Relaxed surfaces of Mn3GePd2Ga2Rh4 (P21/m)

Miller indices refer to the conventional cell with roughly a = 4.4 Å, b = 5.8 Å, c = 13.2 Å, beta = 97.0°. A slab's termination, or an adsorbate's site, needn't be the most stable one. Unless it was free, the lattice is the bulk crystal's, which may come from another functional.

A (001) slab (4 Ga, 2 Ge, 6 Mn, 4 Pd and 8 Rh atoms, net moment 26.6 μB), relaxed in RPBE:
24
Lattice="4.3949 0 0 0 6.0721 0 0 0 25.3008" pbc="T T F"
Mn 0.621 1.518 7.144
Ge 0.622 4.554 7.238
Pd 2.819 3.105 7.291
Pd 2.819 6.003 7.291
Rh 0.625 0.008 9.364
Ga 2.822 1.518 9.44
Rh 0.625 3.028 9.364
Mn 2.823 4.554 9.478
Ga 0.631 4.554 11.545
Rh 2.829 0.01 11.584
Mn 0.631 1.518 11.563
Rh 2.829 3.026 11.584
Rh 0.638 3.047 13.717
Mn 2.836 4.554 13.738
Rh 0.638 6.062 13.717
Ga 2.836 1.518 13.755
Mn 0.644 1.518 15.822
Rh 2.842 3.044 15.937
Ga 0.644 4.554 15.861
Rh 2.842 6.064 15.937
Pd 0.648 0.069 18.01
Pd 0.648 2.967 18.01
Ge 2.845 1.518 18.062
Mn 2.845 4.554 18.157
